Relaxed structures: Cu3Sn with Ni on 6 of 30 Cu sites and Al on 2 of 10 Sn sites

The cell and atoms relaxed within their starting symmetry. The learned potential PET-MAD chose the sites of any additives.

The crystal (Al2Cu24Ni6Sn8), relaxed in r2SCAN:
{"group": "Pm", "cell": {"a": 5.404, "b": 4.242, "c": 23.401, "beta": 96.56}, "sites": [["Al", "1a", 0.3576, 0, 0.7311], ["Al", "1b", 0.8394, 0.5, 0.6648], ["Cu", "1a", 0.1642, 0, 0.8218], ["Cu", "1a", 0.2573, 0, 0.0245], ["Cu", "1a", 0.3672, 0, 0.2359], ["Cu", "1a", 0.5749, 0, 0.141], ["Cu", "1a", 0.5787, 0, 0.6403], ["Cu", "1a", 0.6609, 0, 0.3509], ["Cu", "1a", 0.7786, 0, 0.5473], ["Cu", "1a", 0.7813, 0, 0.0248], ["Cu", "1a", 0.8618, 0, 0.7321], ["Cu", "1a", 0.8767, 0, 0.2334], ["Cu", "1a", 0.9682, 0, 0.4413], ["Cu", "1a", 0.9714, 0, 0.9289], ["Cu", "1b", 0.0308, 0.5, 0.5741], ["Cu", "1b", 0.0348, 0.5, 0.0542], ["Cu", "1b", 0.137, 0.5, 0.266], ["Cu", "1b", 0.2208, 0.5, 0.4683], ["Cu", "1b", 0.2244, 0.5, 0.9594], ["Cu", "1b", 0.336, 0.5, 0.6636], ["Cu", "1b", 0.3456, 0.5, 0.1719], ["Cu", "1b", 0.4176, 0.5, 0.8485], ["Cu", "1b", 0.4254, 0.5, 0.3749], ["Cu", "1b", 0.6195, 0.5, 0.7557], ["Cu", "1b", 0.7489, 0.5, 0.9611], ["Cu", "1b", 0.8373, 0.5, 0.1713], ["Ni", "1a", 0.069, 0, 0.6411], ["Ni", "1a", 0.4573, 0, 0.4431], ["Ni", "1a", 0.6537, 0, 0.8227], ["Ni", "1b", 0.1284, 0.5, 0.7545], ["Ni", "1b", 0.544, 0.5, 0.5731], ["Ni", "1b", 0.9287, 0.5, 0.3742], ["Sn", "1a", 0.0716, 0, 0.1303], ["Sn", "1a", 0.1561, 0, 0.3406], ["Sn", "1a", 0.2782, 0, 0.5433], ["Sn", "1a", 0.4712, 0, 0.9225], ["Sn", "1b", 0.5392, 0.5, 0.0663], ["Sn", "1b", 0.6449, 0.5, 0.2755], ["Sn", "1b", 0.7218, 0.5, 0.4724], ["Sn", "1b", 0.9197, 0.5, 0.8532]]}
